Relaxed crystal structures

GdCoIn5 (P4/mmm), relaxed in r2SCAN:
{"group": "P4/mmm", "cell": {"a": 4.557, "c": 7.479}, "sites": [["Gd", "1a", 0, 0, 0], ["Co", "1b", 0, 0, 0.5], ["In", "1c", 0.5, 0.5, 0], ["In", "4i", 0, 0.5, 0.3084]]}

Co2NiGa3 (P-3m1), relaxed in PBE:
{"group": "P-3m1", "cell": {"a": 4.102, "c": 5.021}, "sites": [["Ni", "1a", 0, 0, 0], ["Co", "2d", "1/3", "2/3", 0.3324], ["Ga", "1b", 0, 0, 0.5], ["Ga", "2d", "1/3", "2/3", 0.8303]]}

CoNiGa3 (P3m1), relaxed in r2SCAN:
{"group": "P3m1", "cell": {"a": 4.001, "c": 4.858}, "sites": [["Co", "1b", "1/3", "2/3", 0.14], ["Ni", "1c", "2/3", "1/3", 0.8575], ["Ga", "1a", 0, 0, 0.0136], ["Ga", "1b", "1/3", "2/3", 0.6384], ["Ga", "1c", "2/3", "1/3", 0.3587]]}

Co2NiGa3 (P21/m), relaxed in r2SCAN:
{"group": "P2_1/m", "cell": {"a": 7.033, "b": 4.064, "c": 4.964, "beta": 89.86}, "sites": [["Ni", "2e", 0.0823, 0.25, 0.1645], ["Co", "2e", 0.7554, 0.25, 0.5058], ["Co", "2e", 0.4143, 0.25, 0.8324], ["Ga", "2e", 0.0867, 0.25, 0.666], ["Ga", "2e", 0.7445, 0.25, 0.0028], ["Ga", "2e", 0.4205, 0.25, 0.3343]]}

Co2NiGa3 (R3m), relaxed in r2SCAN:
{"group": "R3m", "cell": {"a": 3.994, "c": 33.992}, "sites": [["Co", "3a", 0, 0, 0], ["Ga", "3a", 0, 0, 0.0732], ["Ni", "3a", 0, 0, 0.1466], ["Ga", "3a", 0, 0, 0.2188], ["Co", "3a", 0, 0, 0.2896], ["Co", "3a", 0, 0, 0.3603], ["Ga", "3a", 0, 0, 0.5003], ["Ga", "3a", 0, 0, 0.6402], ["Co", "3a", 0, 0, 0.7115], ["Ga", "3a", 0, 0, 0.7821], ["Ni", "3a", 0, 0, 0.8538], ["Ga", "3a", 0, 0, 0.9261]]}

Co2NiGa3 (Cmmm), relaxed in r2SCAN:
{"group": "Cmmm", "cell": {"a": 4.018, "b": 12.099, "c": 2.911}, "sites": [["Ni", "2a", 0, 0, 0], ["Co", "4i", 0, 0.3372, 0], ["Ga", "2c", 0.5, 0, 0.5], ["Ga", "4j", 0, 0.1697, 0.5]]}
